Relaxed structures: amorphous Fe46Ni27B20Ga7

A learned potential made each cell by melting and quenching, and DFT then relaxed it at 0 K.

A cell of the glass, with its volume free (B19Fe44Ga7Ni26), relaxed in r2SCAN:
96
Lattice="10.0216 0 0 0 10.0216 0 0 0 10.0216" pbc="T T T"
Ga 3.481 5.87 0.017
Fe 3.711 3.193 0.064
Ni 5.999 6.666 0.16
B 8.75 9.498 0.248
Fe 0.697 0.325 0.254
Ga 9.582 6.144 0.285
Fe 6.744 0.165 0.532
Ni 1.397 2.824 0.53
Fe 8.697 1.754 0.614
Ga 5.451 4.547 1.194
Ni 7.795 7.984 1.246
B 2.757 1.508 1.337
Ni 9.465 3.932 1.311
B 5.709 8.352 1.273
Fe 4.223 9.952 1.275
Ni 3.759 7.592 1.623
Fe 1.605 5.266 1.749
Fe 7.645 5.648 1.907
Ni 4.931 2.067 1.998
Fe 7.245 3.173 2.04
Fe 1.841 9.45 2.191
Fe 9.211 9.794 2.227
B 7.402 1.068 2.412
Fe 0.969 1.562 2.465
Fe 9.901 6.975 2.558
B 0.769 3.576 2.768
Fe 5.702 6.758 2.758
B 3.308 0.951 2.91
Fe 2.885 3.18 2.871
Ni 6.266 9.456 2.879
Ni 3.643 5.505 2.97
Fe 8.911 2.345 3.422
Fe 9.167 4.772 3.45
Ni 5.433 3.984 3.496
Ga 2.103 7.422 3.523
Ga 7.982 7.87 3.776
Ni 3.965 9.152 3.788
Ni 6.425 1.858 4.016
B 0.041 0.676 4.07
Fe 1.402 5.09 4.211
Ni 8.111 0.218 4.335
B 7.452 3.553 4.442
Ni 0.192 8.753 4.409
Fe 2.071 0.543 4.529
B 5.022 5.626 4.525
Fe 7.141 5.583 4.608
Fe 1.006 2.725 4.73
Fe 4.098 1.875 4.819
Fe 5.844 7.675 4.89
Ni 9.504 6.469 5.106
Ni 3.524 6.759 5.207
Fe 3.356 4.207 5.287
Ni 5.719 10.013 5.402
Ni 9.118 4.087 5.631
Fe 5.662 3.668 5.842
B 4.189 8.592 5.81
Ni 2.175 8.715 5.87
Ni 10.003 0.651 6.085
Fe 7.74 1.94 6.083
B 5.626 1.685 6.39
Fe 1.503 6.264 6.409
Fe 7.872 9.262 6.403
Fe 2.35 1.827 6.644
Fe 5.369 5.984 6.562
Ni 7.681 6.951 6.631
B 9.721 2.545 6.675
Ni 1.206 3.963 6.817
Fe 9.9 8.057 6.856
Fe 7.412 4.566 7.069
Fe 4.046 0.157 7.249
Ni 5.713 8.293 7.217
Fe 3.379 5.004 7.629
B 6.418 2.788 7.665
Fe 3.261 7.55 7.681
Fe 4.361 2.537 7.822
Fe 9.435 5.621 7.842
Ga 1.407 9.782 7.829
Fe 6.46 0.631 8.015
Ni 8.327 2.665 8.336
B 6.76 6.232 8.269
Fe 8.86 0.272 8.395
Fe 0.604 2.072 8.437
B 2.404 3.099 8.406
B 1.219 6.753 8.411
B 5.009 6.74 8.456
Fe 5.494 4.589 8.625
Fe 7.616 8.221 8.813
Ni 1.411 4.81 9.163
Fe 2.886 1.044 9.333
Ni 0.042 8.187 9.299
B 9.677 3.759 9.388
Fe 4.836 8.784 9.355
B 4.944 0.93 9.454
Fe 7.685 4.604 9.645
Ni 6.228 2.477 9.748
Ga 2.353 8.421 9.947

A cell of the glass, with its volume free (B21Fe48Ga7Ni28), relaxed in r2SCAN:
104
Lattice="10.2876 0 0 0 10.2876 0 0 0 10.2876" pbc="T T T"
Ni 3.204 0.766 0.051
Fe 6.694 5.167 0.134
Fe 1.939 5.632 0.114
B 7.481 0.634 0.205
Fe 8.609 6.679 0.348
Fe 7.674 2.649 0.394
B 3.783 7.258 0.352
Ni 6.471 7.7 0.519
Ni 5.612 1.113 0.579
B 9.102 1.052 0.69
B 0.847 3.936 0.671
Ni 4.514 9.071 0.89
Ni 8.357 9.264 0.916
Ga 0.264 8.082 0.962
Ga 3.906 4.511 1.34
B 5.821 2.975 1.419
Ga 2.014 1.839 1.692
Ni 2.242 9.399 1.655
Fe 0.07 5.68 1.807
Ni 4.902 6.692 1.838
Ni 2.352 6.958 1.942
Fe 0.126 0.206 1.994
Fe 9.732 2.737 2.004
Ni 8.214 4.609 2.09
Fe 7.723 0.9 2.389
B 7.241 2.911 2.388
Ga 4.205 0.526 2.469
Ni 1.791 4.052 2.481
Ga 7.545 6.858 2.548
Fe 5.853 4.577 2.802
Fe 6.113 8.942 2.921
Fe 8.953 9.05 3.34
Fe 3.757 8.386 3.434
B 1.276 5.799 3.504
Ni 3.438 5.588 3.634
Fe 1.07 8.193 3.588
Fe 5.559 2.259 3.653
B 1.024 2.482 3.706
Fe 1.876 0.212 3.835
Ni 3.065 2.239 3.893
Fe 9.688 1.148 4.004
Fe 10.048 4.225 4.048
Fe 5.543 6.6 4.21
Fe 7.908 2.797 4.286
B 4.143 3.865 4.264
Ni 7.777 5.296 4.342
Ni 6.969 0.143 4.579
Fe 9.751 6.721 4.557
Ni 4.444 0.226 4.847
Fe 7.502 7.905 4.838
Fe 2.003 3.974 5.153
Fe 5.938 4.136 5.217
B 3.674 7.105 5.151
Fe 1.868 6.321 5.319
B 8.511 9.604 5.48
Fe 0.219 9.742 5.459
Fe 2.656 8.956 5.626
B 0.808 7.886 5.822
Ga 10.22 2.625 5.936
Fe 5.193 8.279 5.97
Ga 6.122 1.756 6.114
B 8.618 5.604 6.073
Ni 4.016 2.976 6.157
Ni 4.113 5.43 6.207
Fe 2.53 1.021 6.267
Fe 6.698 6.269 6.389
Ni 8.481 1.115 6.472
Fe 7.838 3.699 6.569
Ni 0.061 4.958 6.72
Fe 9.212 7.461 6.818
Ni 7.298 9.16 7.046
B 0.997 6.712 7.121
B 9.269 9.641 7.197
Fe 3.059 7.39 7.345
Ni 5.186 10.213 7.371
Fe 0.521 0.814 7.574
Fe 1.738 2.974 7.588
B 5.062 6.64 7.598
Fe 5.839 4.51 7.802
Fe 0.85 8.7 7.779
Ni 2.159 5.246 7.938
B 3.765 3.946 7.972
Ni 9.37 2.961 8.233
Ni 8.315 5.441 8.195
Fe 2.887 9.804 8.182
Fe 4.115 1.845 8.297
Fe 6.798 1.742 8.522
Fe 6.824 7.22 8.567
B 2.06 1.357 8.851
B 7.495 3.724 8.905
Fe 8.871 0.559 8.958
Fe 0.166 6.439 9.005
Ni 4.639 8.157 8.956
Fe 8.911 8.443 8.979
B 0.731 4.191 9.053
Fe 4.174 5.698 9.244
Ni 6.599 9.612 9.349
B 4.728 10.205 9.374
Fe 2.658 3.343 9.78
Fe 5.22 3.347 9.778
Ni 2.236 8.018 9.784
Ni 0.88 10.064 9.866
Fe 0.406 2.106 10.027
Fe 9.275 4.427 10.171

A cell of the glass, with its volume free (B19Fe44Ga7Ni26), relaxed in r2SCAN:
96
Lattice="10.0252 0 0 0 10.0252 0 0 0 10.0252" pbc="T T T"
Ni 3.175 6.869 0.008
Fe 2.917 1.623 0.083
B 6.74 6.236 0.076
Fe 8.013 1.623 0.187
Fe 2.051 8.932 0.26
Ni 5.323 1.793 0.597
Fe 6.79 3.7 0.645
B 0.118 1.551 0.716
Fe 0.552 6.888 0.655
Fe 9.425 3.508 0.837
Ni 6.471 9.76 0.829
Fe 8.455 5.596 0.936
Fe 9.446 9.531 0.885
Fe 7.65 7.798 1.135
Fe 5.154 7.575 1.257
Ni 3.986 3.854 1.408
Fe 4.016 9.787 1.544
Fe 1.546 2.909 1.689
Ga 2.518 5.656 1.914
Fe 1.585 0.471 2.033
B 7.023 1.517 1.976
Fe 6.081 5.462 2.031
B 0.823 8.513 2.058
Fe 9.197 1.598 2.516
Fe 0.161 5.247 2.524
Fe 2.704 7.983 2.467
Fe 3.614 1.963 2.853
Ni 5.799 2.945 2.868
Ni 8.048 3.934 2.947
Ni 9.299 7.507 2.874
Fe 7.829 9.632 2.852
B 7.933 5.956 3
B 9.84 9.648 2.989
B 0.046 3.351 3.115
Fe 5.586 0.324 3.159
B 4.668 8.321 3.167
B 4.521 4.374 3.282
Ni 6.621 7.551 3.452
Ni 2.437 4.09 3.65
Ni 4.092 6.263 3.615
Fe 1.236 1.728 4.033
Fe 7.361 1.742 4.14
Fe 3.361 9.88 4.092
Ni 1.163 8.847 4.204
Ni 1.252 6.365 4.33
B 0.62 4.413 4.518
Fe 6.198 5.254 4.508
B 2.898 7.636 4.624
Ni 9.348 0.346 4.836
Ni 8.797 5.497 4.884
Fe 9.183 2.944 4.993
Ga 6.906 9.298 5.123
Ni 4.897 7.829 5.179
Ga 9.029 7.859 5.169
Fe 4.196 3.79 5.296
Ga 5.312 1.59 5.405
B 1.831 3.372 5.451
B 1.551 0.274 5.558
Fe 2.974 1.656 5.796
B 1.567 7.56 5.916
Fe 2.93 5.858 6.091
Ni 7.224 3.829 6.165
Ni 2.981 8.95 6.287
Ga 7.977 1.326 6.598
Fe 0.575 1.825 6.637
Fe 0.376 4.315 6.609
Fe 6.823 6.652 6.56
Ni 0.465 9.086 6.646
Ni 10.019 6.641 6.948
Fe 5.307 9.37 6.939
B 8.508 5.203 7.019
Ni 5.066 4.847 7.165
Ni 8.023 8.89 7.233
Fe 2.585 3.494 7.408
Fe 4.485 7.154 7.572
Fe 4.257 1.499 7.828
B 1.649 5.375 7.846
Fe 2.039 0.372 7.98
Fe 2.066 7.423 8.043
Fe 8.774 3.154 8.105
Ga 6.264 2.876 8.24
B 3.373 5.466 8.317
Ni 9.336 0.627 8.483
Ni 7.174 5.027 8.528
Fe 6.561 0.465 8.561
Ni 8.4 7.014 8.87
Fe 6.262 7.938 8.933
Fe 0.09 8.492 8.877
Fe 0.877 2.573 9.03
Fe 9.868 5.13 8.957
Ni 4.175 3.476 9.137
Ga 4.165 9.267 9.111
B 8.024 9.154 9.354
Ni 5.022 5.548 9.641
B 0.97 0.497 9.725
Fe 2.057 4.57 9.802

A cell of the glass, with its volume free (B21Fe48Ga7Ni28), relaxed in r2SCAN:
104
Lattice="10.29 0 0 0 10.29 0 0 0 10.29" pbc="T T T"
Fe 7.052 2.153 0.102
Fe 5.129 0.71 0.217
Fe 3.962 4.59 0.156
Fe 0.063 4.831 0.228
B 8.961 2.947 0.273
Ga 7.073 7.145 0.395
B 5.145 2.904 0.556
Ni 3.097 2.52 0.822
B 3.484 7.372 0.808
B 1.987 4.318 0.887
Fe 1.611 8.409 0.87
Ni 6.33 4.611 1.009
Ni 9.432 8.565 1.002
Fe 7.207 9.846 1.114
Fe 0.66 2.657 1.196
B 0.321 6.735 1.157
Ni 5.071 8.509 1.258
Ni 3.191 10.134 1.788
Fe 0.623 0.233 1.913
Fe 8.514 4.018 1.9
Fe 2.268 6.16 1.882
Fe 4.799 6.133 1.967
Ni 8.805 1.687 2.103
Fe 8.705 6.418 2.056
B 5.31 0 2.155
B 8.954 10.034 2.302
Fe 6.593 2.595 2.358
B 2.292 1.603 2.55
Ni 4.458 1.85 2.482
Fe 0.325 4.907 2.629
Fe 2.6 3.847 2.866
Ni 6.581 7.499 2.913
Fe 0.579 7.865 2.971
Fe 7.006 0.267 3.371
Fe 5.006 4.039 3.442
Ga 3.278 8.067 3.353
Ni 8.593 8.519 3.457
Ni 0.569 2.364 3.593
B 3.512 5.59 3.584
Fe 7.276 5.073 3.67
Ni 1.819 0.061 3.937
Fe 4.296 0.077 4.012
Ni 9.639 0.352 4.189
Fe 8.269 2.698 4.247
Ni 1.751 6.057 4.302
Fe 5.271 6.185 4.42
Fe 9.481 6.347 4.426
Fe 3.176 2.17 4.515
Ni 5.84 2.023 4.651
B 7.221 9.123 4.812
Ni 5.258 8.477 4.983
B 6.012 0.056 5.248
Ga 0.815 4.102 5.238
B 1.11 1.477 5.285
Ni 3.338 4.477 5.33
Fe 7.425 7.08 5.351
Ga 0.91 7.748 5.587
Ni 7.79 0.741 5.71
Ni 2.926 9.021 5.689
B 2.58 0.709 5.839
Ni 8.658 4.64 5.76
Fe 9.002 8.764 5.934
Fe 3.534 6.708 6.02
Fe 9.676 2.262 6.136
Fe 6.114 5.075 6.366
B 5.682 7.155 6.401
Ni 4.533 0.566 6.457
Ga 4.752 2.954 6.526
Fe 0.72 10.074 6.456
Ni 7.206 2.949 6.553
Ni 2.218 2.638 6.783
Fe 6.702 9.104 6.955
Fe 1.618 5.649 7.14
Fe 9.233 6.574 7.164
Fe 4.445 8.441 7.527
Ga 8.855 0.383 7.737
B 7.909 4.631 7.655
B 4.955 6.285 7.686
B 10.002 8.489 7.731
Fe 1.841 8.033 7.842
Fe 2.614 0.189 7.883
Fe 3.69 4.647 7.945
Fe 6.319 1.236 8.047
Fe 10.146 4.345 7.957
Fe 6.98 6.709 8.095
Ni 0.566 1.587 8.196
B 3.353 6.727 8.195
B 4.596 0.065 8.455
Ni 8.464 2.738 8.542
Fe 4.119 2.191 8.822
Fe 6.024 3.896 8.819
Ni 8.39 8.718 9.029
Fe 1.912 3.511 9.167
Fe 5.972 8.998 9.319
Ni 0.482 9.48 9.26
Fe 10.153 6.993 9.35
B 7.366 0.243 9.495
B 10.257 2.86 9.502
Ni 8.138 5.095 9.63
Fe 3.387 8.912 9.649
Fe 2.097 6.098 9.747
Ni 4.824 6.704 9.662
Ga 1.934 0.799 10.128
Fe 9.314 0.765 10.254
